Relaxed structures from a DFT study of Ta at the coincidence interface of Ir(111) with Ti-terminated TiN(111)

They can include metastable forms and reference structures, such as a clean host or a free molecule. Learned potentials proposed many of the starting structures, and made any amorphous part.

A periodic cell (Ir95N39TaTi52), relaxed in r2SCAN with the first 42 atoms held:
187
Lattice="10.8748 0 0 -5.4374 9.4178 0 5.4374 -3.1393 22.7769" pbc="T T T"
N 8.325 -2.415 18.509
N 11.258 -1.698 18.538
N 14.237 -1.001 18.509
N 6.295 -0.256 18.518
N 9.211 0.513 18.538
N 12.149 1.181 18.538
N 10.056 3.412 18.509
N 2.066 4.091 18.518
N 7.945 5.579 18.518
N -0.002 6.277 18.484
N 4.222 1.892 18.575
N 7.121 2.71 18.575
N 4.963 4.812 18.575
Ti 12.946 -2.128 19.702
Ti 5.066 -1.48 19.694
Ti 7.995 -0.733 19.702
Ti 10.873 -0.001 19.678
Ti 2.955 0.66 19.691
Ti 5.984 1.402 19.691
Ti 8.822 2.229 19.691
Ti 11.678 2.857 19.702
Ti 3.658 3.531 19.691
Ti 6.664 4.481 19.691
Ti 9.62 5.127 19.694
Ti 1.621 5.767 19.694
Ti 4.53 6.526 19.691
Ir 9.544 -0.803 21.832
Ir 12.232 -0.751 21.832
Ir 10.843 1.551 21.832
Ir -0.002 6.277 21.841
Ir 4.015 -0.765 21.875
Ir 6.721 -0.771 21.879
Ir 8.104 1.493 21.891
Ir 2.676 1.65 21.891
Ir 9.526 3.86 21.875
Ir 1.407 3.979 21.879
Ir 8.178 6.206 21.879
Ir 2.766 6.319 21.875
Ir 5.526 6.272 21.891
Ir 5.365 1.597 22.014
Ir 6.806 3.848 22.014
Ir 4.136 3.97 22.014
Ir -0.032 1.559 1.376
Ir 2.697 1.569 1.364
Ir 5.454 1.57 1.366
Ir 8.155 1.557 1.367
Ir -1.411 3.922 1.402
Ir 1.312 3.897 1.402
Ir 4.059 3.9 1.363
Ir 6.775 3.942 1.365
Ir 2.732 6.241 1.402
Ir -2.728 6.322 1.398
Ir -0.006 6.28 1.439
Ir 5.434 6.29 1.366
Ir 1.392 8.613 1.399
Ir 4.088 8.621 1.379
Ir -4.087 8.659 1.376
Ir -1.345 8.67 1.404
Ir 1.343 0.781 3.565
Ir 4.067 0.803 3.598
Ir 6.79 0.784 3.595
Ir 9.502 0.779 3.592
Ir -0.03 3.134 3.599
Ir 2.701 3.139 3.594
Ir 5.423 3.141 3.595
Ir 8.131 3.136 3.6
Ir -1.397 5.506 3.583
Ir 1.351 5.48 3.609
Ir 4.093 5.488 3.57
Ir 6.784 5.497 3.594
Ir 2.723 7.833 3.6
Ir 5.432 7.848 3.592
Ir -2.73 7.87 3.6
Ir -0.004 7.855 3.609
Ir 2.699 0.008 5.806
Ir 5.437 0.007 5.812
Ir 8.16 0.004 5.815
Ir 10.864 0.006 5.812
Ir 1.34 2.354 5.827
Ir 4.065 2.35 5.819
Ir 6.786 2.367 5.823
Ir 9.496 2.358 5.815
Ir -0.016 4.696 5.81
Ir 2.697 4.69 5.816
Ir 5.409 4.713 5.813
Ir 8.128 4.724 5.808
Ir -1.382 7.069 5.795
Ir 1.352 7.06 5.8
Ir 4.062 7.055 5.812
Ir 6.767 7.076 5.816
Ir 4.094 -0.758 8.005
Ir 6.82 -0.789 8.001
Ir 9.508 -0.808 8.047
Ir 12.224 -0.756 8.041
Ir 2.723 1.565 8.033
Ir 5.435 1.586 8.028
Ir 8.131 1.584 8.042
Ir 10.828 1.569 8.039
Ir 4.057 3.9 8.032
Ir 6.754 3.94 8.034
Ir 9.452 3.946 8.011
Ir 2.696 6.239 8.007
Ir -0.03 6.285 7.963
Ir 5.402 6.264 8.04
Ir 8.115 6.314 8.003
Ta 1.321 3.889 8.06
Ir 1.245 5.457 10.219
Ir -1.401 5.565 10.178
Ir 0.037 7.836 10.164
Ir 4.127 0.772 10.305
Ir 6.829 0.76 10.298
Ir -0.142 3.125 10.319
Ir 2.658 3.089 10.323
Ir 8.1 3.204 10.315
Ir 3.982 5.436 10.316
Ir 6.749 5.552 10.303
Ir 2.725 7.771 10.293
Ir -2.691 7.928 10.285
Ir 5.438 7.871 10.34
Ir 9.483 0.745 10.356
Ir 1.306 0.809 10.364
Ir 5.411 3.143 10.356
Ti 4.905 -1.417 12.498
Ti 7.927 -0.665 12.499
Ti 10.878 0.001 12.508
Ti 2.882 0.72 12.489
Ti 5.81 1.476 12.492
Ti 8.803 2.127 12.493
Ti 0.921 2.897 12.502
Ti 3.825 3.65 12.509
Ti 6.697 4.285 12.497
Ti 9.663 4.937 12.501
Ti 1.802 5.867 12.516
Ti 4.645 6.551 12.481
Ti 7.497 7.178 12.491
N 9.604 -1.188 13.647
N 12.539 -0.522 13.647
N 10.493 1.695 13.648
N 0.482 4.6 13.627
N -1.678 6.703 13.613
N 1.224 7.517 13.612
N 4.583 0.248 13.666
N 7.514 0.997 13.677
N 2.555 2.407 13.678
N 5.444 3.137 13.706
N 8.373 3.837 13.671
N 3.382 5.32 13.681
N 6.263 6.001 13.679
Ti 6.268 -0.234 14.844
Ti 7.951 5.537 14.845
Ti 0.007 6.275 14.814
Ti 11.283 -1.7 14.868
Ti 3.336 -0.983 14.854
Ti 9.207 0.496 14.872
Ti 12.146 1.194 14.87
Ti 4.193 1.921 14.864
Ti 7.116 2.663 14.863
Ti 10.06 3.37 14.858
Ti 2.109 4.102 14.855
Ti 5.018 4.827 14.866
Ti 2.934 7.018 14.858
N 12.96 -2.188 16.087
N 5.018 -1.455 16.075
N 7.942 -0.714 16.088
N 10.877 -0.003 16.094
N 2.936 0.707 16.1
N 5.861 1.45 16.113
N 8.794 2.183 16.1
N 11.729 2.893 16.09
N 3.771 3.614 16.116
N 6.691 4.345 16.114
N 9.628 5.068 16.076
N 1.675 5.798 16.078
N 4.59 6.519 16.102
Ti 6.687 -1.927 17.326
Ti 9.607 -1.2 17.316
Ti 12.546 -0.502 17.317
Ti 4.611 0.229 17.341
Ti 7.543 0.976 17.332
Ti 10.472 1.694 17.318
Ti 2.511 2.393 17.334
Ti 8.367 3.875 17.343
Ti 0.426 4.588 17.327
Ti 3.334 5.305 17.343
Ti 6.259 6.042 17.332
Ti 9.198 6.75 17.327
Ti 5.437 3.137 17.379

A periodic cell (Ir95N39TaTi52), relaxed in r2SCAN with the first 42 atoms held:
187
Lattice="10.8748 0 0 -5.4374 9.4178 0 5.4374 -3.1393 22.7769" pbc="T T T"
N 8.325 -2.415 18.509
N 11.258 -1.698 18.538
N 14.237 -1.001 18.509
N 6.295 -0.256 18.518
N 9.211 0.513 18.538
N 12.149 1.181 18.538
N 10.056 3.412 18.509
N 2.066 4.091 18.518
N 7.945 5.579 18.518
N -0.002 6.277 18.484
N 4.222 1.892 18.575
N 7.121 2.71 18.575
N 4.963 4.812 18.575
Ti 12.946 -2.128 19.702
Ti 5.066 -1.48 19.694
Ti 7.995 -0.733 19.702
Ti 10.873 -0.001 19.678
Ti 2.955 0.66 19.691
Ti 5.984 1.402 19.691
Ti 8.822 2.229 19.691
Ti 11.678 2.857 19.702
Ti 3.658 3.531 19.691
Ti 6.664 4.481 19.691
Ti 9.62 5.127 19.694
Ti 1.621 5.767 19.694
Ti 4.53 6.526 19.691
Ir 9.544 -0.803 21.832
Ir 12.232 -0.751 21.832
Ir 10.843 1.551 21.832
Ir -0.002 6.277 21.841
Ir 4.015 -0.765 21.875
Ir 6.721 -0.771 21.879
Ir 8.104 1.493 21.891
Ir 2.676 1.65 21.891
Ir 9.526 3.86 21.875
Ir 1.407 3.979 21.879
Ir 8.178 6.206 21.879
Ir 2.766 6.319 21.875
Ir 5.526 6.272 21.891
Ir 5.365 1.597 22.014
Ir 6.806 3.848 22.014
Ir 4.136 3.97 22.014
Ir -0.026 1.561 1.378
Ir 2.701 1.571 1.367
Ir 5.458 1.572 1.366
Ir 8.158 1.559 1.367
Ir -1.409 3.926 1.403
Ir 1.318 3.899 1.395
Ir 4.064 3.902 1.367
Ir 6.778 3.945 1.366
Ir 2.737 6.24 1.402
Ir -2.727 6.325 1.397
Ir -0.004 6.28 1.443
Ir 5.441 6.291 1.368
Ir 1.395 8.615 1.396
Ir 4.093 8.621 1.377
Ir -4.08 8.658 1.378
Ir -1.341 8.673 1.401
Ir 1.35 0.797 3.592
Ir 4.076 0.801 3.599
Ir 6.796 0.783 3.596
Ir 9.505 0.78 3.593
Ir -0.025 3.119 3.573
Ir 2.708 3.141 3.596
Ir 5.433 3.142 3.591
Ir 8.138 3.139 3.6
Ir -1.374 5.501 3.608
Ir 1.355 5.484 3.607
Ir 4.083 5.487 3.6
Ir 6.793 5.5 3.596
Ir 2.744 7.843 3.572
Ir 5.441 7.849 3.594
Ir -2.734 7.881 3.573
Ir 0.004 7.858 3.606
Ir 2.715 0 5.81
Ir 5.45 0.011 5.808
Ir 8.165 0.003 5.806
Ir 10.868 0.004 5.822
Ir 1.344 2.346 5.809
Ir 4.072 2.348 5.823
Ir 6.799 2.365 5.822
Ir 9.511 2.364 5.809
Ir -0.015 4.713 5.809
Ir 2.71 4.693 5.809
Ir 5.423 4.717 5.823
Ir 8.134 4.726 5.81
Ir -1.362 7.075 5.809
Ir 1.356 7.06 5.807
Ir 4.066 7.067 5.81
Ir 6.783 7.082 5.808
Ir 6.836 -0.773 7.997
Ir 9.518 -0.803 8.043
Ir 12.243 -0.76 8.044
Ir 4.108 -0.747 8.009
Ir 2.727 1.574 8.045
Ir 5.455 1.582 8.026
Ir 8.144 1.59 8.044
Ir 10.842 1.58 8.044
Ir 1.333 3.888 7.999
Ir 4.065 3.906 8.026
Ir 6.772 3.946 8.027
Ir 9.464 3.948 8.01
Ir 2.717 6.235 8.007
Ta -0.011 6.286 8.017
Ir 5.418 6.272 8.043
Ir 8.119 6.322 7.998
Ir 1.299 5.443 10.203
Ir -1.402 5.572 10.208
Ir 0.064 7.849 10.201
Ir 1.325 0.811 10.348
Ir 4.139 0.788 10.304
Ir 6.85 0.775 10.307
Ir 9.505 0.759 10.342
Ir 2.666 3.105 10.311
Ir 5.431 3.147 10.341
Ir -0.097 3.162 10.298
Ir 8.118 3.209 10.305
Ir 4.025 5.444 10.302
Ir 6.768 5.56 10.311
Ir 2.737 7.77 10.292
Ir -2.668 7.927 10.299
Ir 5.458 7.87 10.345
Ti 4.884 -1.433 12.518
Ti 7.917 -0.664 12.495
Ti 10.874 -0.008 12.506
Ti 2.879 0.721 12.486
Ti 5.804 1.472 12.492
Ti 8.802 2.126 12.485
Ti 0.905 2.882 12.496
Ti 3.813 3.643 12.492
Ti 6.693 4.283 12.493
Ti 9.667 4.932 12.516
Ti 1.769 5.888 12.517
Ti 4.631 6.55 12.486
Ti 7.489 7.178 12.494
N 9.596 -1.187 13.646
N 12.534 -0.522 13.647
N 10.488 1.69 13.647
N 0.477 4.594 13.626
N -1.692 6.699 13.627
N 1.217 7.521 13.623
N 4.576 0.245 13.668
N 7.508 0.996 13.676
N 2.548 2.407 13.676
N 5.437 3.134 13.701
N 8.367 3.833 13.67
N 3.369 5.321 13.671
N 6.254 5.998 13.678
Ti 6.262 -0.237 14.845
Ti 2.104 4.105 14.848
Ti 7.943 5.535 14.847
Ti 0 6.273 14.822
Ti 11.276 -1.701 14.869
Ti 3.326 -0.982 14.862
Ti 9.202 0.496 14.867
Ti 12.141 1.193 14.869
Ti 4.188 1.922 14.862
Ti 7.111 2.661 14.86
Ti 10.054 3.366 14.862
Ti 5.011 4.823 14.861
Ti 2.927 7.019 14.86
N 12.954 -2.19 16.09
N 5.014 -1.456 16.078
N 7.939 -0.713 16.089
N 10.873 -0.004 16.093
N 2.933 0.708 16.1
N 5.857 1.45 16.113
N 8.79 2.181 16.1
N 11.727 2.892 16.089
N 3.767 3.613 16.113
N 6.685 4.343 16.113
N 9.624 5.065 16.079
N 1.671 5.797 16.079
N 4.585 6.517 16.1
Ti 6.685 -1.928 17.328
Ti 9.606 -1.2 17.317
Ti 12.544 -0.502 17.318
Ti 4.61 0.23 17.342
Ti 7.542 0.976 17.331
Ti 10.47 1.693 17.316
Ti 2.509 2.393 17.331
Ti 8.366 3.874 17.343
Ti 0.425 4.587 17.328
Ti 3.333 5.305 17.342
Ti 6.255 6.041 17.331
Ti 9.197 6.749 17.329
Ti 5.436 3.137 17.379

A periodic cell (Ir95N39TaTi52), relaxed in r2SCAN with the first 42 atoms held:
187
Lattice="10.8748 0 0 -5.4374 9.4178 0 5.4374 -3.1393 22.7769" pbc="T T T"
N 8.325 -2.415 18.509
N 11.258 -1.698 18.538
N 14.237 -1.001 18.509
N 6.295 -0.256 18.518
N 9.211 0.513 18.538
N 12.149 1.181 18.538
N 10.056 3.412 18.509
N 2.066 4.091 18.518
N 7.945 5.579 18.518
N -0.002 6.277 18.484
N 4.222 1.892 18.575
N 7.121 2.71 18.575
N 4.963 4.812 18.575
Ti 12.946 -2.128 19.702
Ti 5.066 -1.48 19.694
Ti 7.995 -0.733 19.702
Ti 10.873 -0.001 19.678
Ti 2.955 0.66 19.691
Ti 5.984 1.402 19.691
Ti 8.822 2.229 19.691
Ti 11.678 2.857 19.702
Ti 3.658 3.531 19.691
Ti 6.664 4.481 19.691
Ti 9.62 5.127 19.694
Ti 1.621 5.767 19.694
Ti 4.53 6.526 19.691
Ir 9.544 -0.803 21.832
Ir 12.232 -0.751 21.832
Ir 10.843 1.551 21.832
Ir -0.002 6.277 21.841
Ir 4.015 -0.765 21.875
Ir 6.721 -0.771 21.879
Ir 8.104 1.493 21.891
Ir 2.676 1.65 21.891
Ir 9.526 3.86 21.875
Ir 1.407 3.979 21.879
Ir 8.178 6.206 21.879
Ir 2.766 6.319 21.875
Ir 5.526 6.272 21.891
Ir 5.365 1.597 22.014
Ir 6.806 3.848 22.014
Ir 4.136 3.97 22.014
Ir -0.03 1.565 1.374
Ir 2.697 1.576 1.363
Ir 5.455 1.577 1.362
Ir 8.157 1.564 1.363
Ir -1.411 3.929 1.4
Ir 1.315 3.904 1.397
Ir 4.061 3.908 1.365
Ir 6.776 3.95 1.361
Ir 2.735 6.248 1.401
Ir -2.73 6.33 1.406
Ir -0.005 6.285 1.438
Ir 5.437 6.298 1.364
Ir 1.394 8.619 1.395
Ir 4.091 8.627 1.376
Ir -4.085 8.665 1.375
Ir -1.345 8.678 1.399
Ir 1.342 0.807 3.581
Ir 4.074 0.815 3.588
Ir 6.792 0.796 3.592
Ir 9.502 0.789 3.587
Ir -0.03 3.143 3.594
Ir 2.706 3.149 3.595
Ir 8.131 3.144 3.593
Ir 5.428 3.15 3.585
Ir -1.383 5.511 3.598
Ir 1.356 5.494 3.602
Ir 4.078 5.495 3.591
Ir 6.786 5.509 3.585
Ir 2.726 7.849 3.595
Ir -2.728 7.882 3.589
Ir 0.001 7.871 3.603
Ir 5.433 7.863 3.585
Ir 2.705 0.004 5.774
Ir 5.441 0.027 5.806
Ir 8.161 0.022 5.807
Ir 10.865 0.02 5.817
Ir 1.345 2.36 5.807
Ir 4.071 2.368 5.815
Ir 6.788 2.381 5.814
Ir 9.503 2.374 5.814
Ir -0.037 4.73 5.767
Ir 2.707 4.703 5.805
Ir 5.435 4.734 5.784
Ir 8.127 4.738 5.805
Ir -1.383 7.093 5.786
Ir 1.357 7.075 5.796
Ir 4.067 7.074 5.812
Ir 6.772 7.089 5.802
Ir -0.032 6.303 7.949
Ir 6.823 -0.762 8
Ir 9.518 -0.788 8.046
Ir 4.093 -0.734 7.997
Ir 12.231 -0.745 8.033
Ir 2.718 1.579 8.024
Ir 5.449 1.597 8.023
Ir 8.138 1.605 8.044
Ir 10.832 1.59 8.041
Ir 1.315 3.911 8.014
Ir 4.072 3.917 8.04
Ir 6.76 3.958 8.026
Ir 9.463 3.966 8.007
Ir 2.701 6.259 7.999
Ir 5.41 6.279 8.032
Ir 8.112 6.334 8.003
Ta 2.645 3.154 10.158
Ir 1.258 5.511 10.15
Ir -1.391 5.597 10.172
Ir 0.036 7.865 10.165
Ir 4.128 0.816 10.3
Ir 6.838 0.795 10.307
Ir 9.505 0.777 10.349
Ir -0.109 3.177 10.321
Ir 8.116 3.238 10.311
Ir 3.989 5.459 10.312
Ir 6.749 5.576 10.311
Ir 2.735 7.795 10.278
Ir -2.688 7.962 10.295
Ir 1.321 0.838 10.358
Ir 5.436 3.162 10.359
Ir 5.45 7.894 10.364
Ti 4.91 -1.437 12.502
Ti 7.919 -0.677 12.494
Ti 10.87 -0.019 12.518
Ti 2.873 0.713 12.489
Ti 5.809 1.467 12.499
Ti 8.793 2.116 12.482
Ti 0.887 2.86 12.54
Ti 6.699 4.283 12.502
Ti 9.655 4.921 12.493
Ti 1.804 5.824 12.486
Ti 4.649 6.543 12.494
Ti 7.501 7.173 12.488
Ti 3.832 3.639 12.591
N 0.477 4.586 13.624
N -1.679 6.691 13.613
N 1.228 7.495 13.604
N 9.597 -1.197 13.652
N 12.537 -0.533 13.653
N 4.581 0.231 13.665
N 7.509 0.986 13.679
N 10.481 1.681 13.662
N 2.554 2.398 13.701
N 5.45 3.125 13.72
N 8.372 3.827 13.672
N 3.386 5.317 13.694
N 6.266 5.997 13.685
Ti 6.269 -0.246 14.845
Ti 7.952 5.534 14.846
Ti 0.008 6.263 14.809
Ti 11.281 -1.71 14.874
Ti 3.335 -0.994 14.857
Ti 9.201 0.49 14.872
Ti 12.153 1.189 14.871
Ti 4.192 1.903 14.878
Ti 7.113 2.657 14.866
Ti 10.048 3.363 14.865
Ti 2.105 4.094 14.868
Ti 5.024 4.82 14.882
Ti 2.931 7.004 14.85
N 12.96 -2.193 16.09
N 5.018 -1.463 16.074
N 7.941 -0.721 16.088
N 10.875 -0.007 16.095
N 2.935 0.7 16.104
N 5.862 1.442 16.116
N 8.791 2.176 16.104
N 11.725 2.887 16.097
N 3.771 3.608 16.122
N 6.694 4.34 16.119
N 9.627 5.064 16.078
N 1.672 5.793 16.08
N 4.588 6.517 16.105
Ti 6.686 -1.931 17.325
Ti 9.604 -1.203 17.321
Ti 12.546 -0.505 17.319
Ti 4.612 0.224 17.344
Ti 7.542 0.973 17.332
Ti 10.472 1.691 17.32
Ti 2.509 2.391 17.338
Ti 8.366 3.873 17.343
Ti 0.425 4.586 17.33
Ti 3.334 5.306 17.346
Ti 6.26 6.041 17.334
Ti 9.2 6.746 17.328
Ti 5.437 3.134 17.383

A slab (Ir95N39TaTi52, net moment 8.3 μB), relaxed in r2SCAN with the first 42 atoms held:
187
Lattice="10.8748 0 0 -5.4374 9.4178 0 0 0 33.45" pbc="T T F"
N 9.21 0.513 12.511
N 1.273 1.18 12.511
N 4.221 1.892 12.548
N 7.12 2.71 12.548
N -0.82 3.412 12.482
N 2.065 4.091 12.491
N 4.962 4.812 12.548
N -2.931 5.579 12.491
N -0.003 6.277 12.458
N 2.887 7.002 12.482
N 5.82 7.72 12.511
N -2.076 8.417 12.482
N 0.857 9.162 12.491
Ti 2.953 0.66 13.664
Ti 5.983 1.402 13.664
Ti 8.821 2.228 13.664
Ti 0.802 2.857 13.676
Ti 3.657 3.531 13.664
Ti 6.663 4.481 13.664
Ti -1.256 5.127 13.667
Ti 1.619 5.767 13.667
Ti 4.529 6.525 13.664
Ti -3.367 7.29 13.676
Ti -0.372 7.937 13.667
Ti 2.556 8.684 13.676
Ti 5.435 9.417 13.651
Ir -0.034 1.551 15.805
Ir -1.351 3.859 15.848
Ir -0.003 6.277 15.814
Ir 2.764 6.319 15.848
Ir 4.106 8.614 15.805
Ir -4.081 8.667 15.805
Ir -1.423 8.653 15.848
Ir 8.103 1.493 15.865
Ir 2.675 1.649 15.865
Ir 1.406 3.979 15.853
Ir -2.698 6.206 15.853
Ir 5.525 6.271 15.865
Ir 1.283 8.647 15.853
Ir 5.364 1.596 15.988
Ir 6.804 3.847 15.988
Ir 4.135 3.97 15.988
Ti 2.924 0.724 6.504
Ti 5.852 1.449 6.509
Ti 8.778 2.172 6.504
Ti 0.834 2.896 6.503
Ti 3.762 3.621 6.509
Ti 6.687 4.345 6.509
Ti -1.259 5.067 6.503
Ti 1.672 5.795 6.503
Ti 4.598 6.518 6.504
Ti -3.351 7.243 6.503
Ti -0.424 7.97 6.503
Ti 2.506 8.693 6.503
Ti 5.434 9.417 6.5
N 4.599 0.241 7.615
N 7.526 0.969 7.615
N -0.42 1.69 7.61
N 2.51 2.411 7.615
N 5.434 3.138 7.619
N 8.36 3.863 7.615
N 0.416 4.585 7.611
N 3.343 5.31 7.615
N 6.267 6.034 7.615
N -1.678 6.76 7.611
N 1.252 7.486 7.611
N 4.178 8.21 7.61
N -3.768 8.931 7.611
Ti 9.199 0.485 8.818
Ti 1.255 1.204 8.818
Ti 4.185 1.93 8.829
Ti 7.106 2.66 8.829
Ti -0.842 3.381 8.82
Ti 2.087 4.099 8.819
Ti 5.013 4.824 8.83
Ti -2.935 5.556 8.818
Ti -0.003 6.277 8.812
Ti 2.925 6.998 8.82
Ti 5.85 7.725 8.817
Ti -2.091 8.452 8.82
Ti 0.839 9.177 8.819
N 2.929 0.716 10.066
N 5.856 1.452 10.076
N 8.783 2.179 10.066
N 0.84 2.892 10.06
N 3.763 3.615 10.076
N 6.683 4.346 10.076
N -1.259 5.07 10.055
N 1.67 5.793 10.055
N 4.589 6.518 10.066
N -3.356 7.239 10.06
N -0.421 7.968 10.055
N 2.506 8.7 10.06
N 5.434 9.416 10.063
Ti 4.613 0.233 11.319
Ti 7.543 0.978 11.313
Ti -0.409 1.695 11.297
Ti 2.509 2.391 11.312
Ti 8.36 3.878 11.319
Ti 0.423 4.585 11.309
Ti 3.33 5.301 11.319
Ti 6.251 6.044 11.312
Ti -1.68 6.753 11.31
Ti 1.249 7.492 11.309
Ti 4.168 8.217 11.297
Ti -3.768 8.919 11.297
Ti 5.434 3.137 11.352
Ir 1.343 0.805 18.111
Ir 9.502 0.764 18.111
Ir 0.006 3.152 18.12
Ir -1.343 5.48 18.136
Ir 1.358 5.517 18.137
Ir 6.836 5.472 18.148
Ir -2.713 7.832 18.115
Ir -0.025 7.835 18.137
Ir 2.698 7.847 18.114
Ir 5.458 7.848 18.119
Ir 4.028 0.778 18.155
Ir 6.76 0.757 18.153
Ir 5.435 3.144 18.194
Ir 8.177 3.103 18.157
Ir 2.712 3.184 18.152
Ir 4.093 5.53 18.152
Ir 2.71 0 20.326
Ir 8.14 0.006 20.323
Ir -1.349 2.339 20.347
Ir 1.359 2.352 20.345
Ir 0.008 4.705 20.346
Ir 5.444 4.701 20.347
Ir -1.372 7.056 20.346
Ir 1.356 7.073 20.346
Ir 4.081 7.08 20.348
Ir 6.791 7.061 20.345
Ir 5.435 9.414 20.336
Ir 6.796 2.344 20.37
Ir 4.067 2.357 20.369
Ir -2.711 4.694 20.355
Ir 2.725 4.727 20.355
Ir -0.021 9.414 20.359
Ir -0.001 1.559 22.58
Ir 2.711 1.563 22.583
Ir 5.435 1.565 22.583
Ir 8.16 1.564 22.583
Ir -1.361 3.919 22.576
Ir 1.359 3.92 22.576
Ir 4.075 3.926 22.583
Ir 6.796 3.925 22.583
Ir -2.726 6.279 22.574
Ir -0.003 6.28 22.57
Ir 2.722 6.284 22.574
Ir 5.434 6.286 22.576
Ir -4.085 8.629 22.575
Ir -1.367 8.63 22.576
Ir 1.361 8.632 22.576
Ir 4.081 8.632 22.576
Ir 1.355 0.772 24.79
Ir 4.073 0.78 24.788
Ir 6.798 0.78 24.789
Ir 9.519 0.773 24.79
Ir 0.001 3.131 24.782
Ir 2.719 3.136 24.778
Ir 5.436 3.14 24.79
Ir 8.154 3.135 24.78
Ir -1.365 5.494 24.779
Ir 1.363 5.497 24.779
Ir 4.082 5.501 24.786
Ir 6.788 5.5 24.787
Ir -2.732 7.847 24.787
Ir -0.004 7.848 24.777
Ir 2.727 7.85 24.787
Ta 5.434 7.847 24.868
Ir 4.071 2.354 26.949
Ir 6.801 2.356 26.95
Ir 0 4.707 26.945
Ir 2.71 4.698 26.95
Ir 8.161 4.696 26.95
Ir -1.35 7.059 26.949
Ir 1.346 7.061 26.948
Ir -0.002 9.409 26.948
Ir -1.364 2.363 26.952
Ir 1.365 2.362 26.952
Ir 5.434 4.716 26.966
Ir 4.081 7.066 27
Ir 6.788 7.062 27
Ir -2.73 9.41 26.967
Ir 2.725 9.413 26.967
Ir 5.435 9.408 27.002
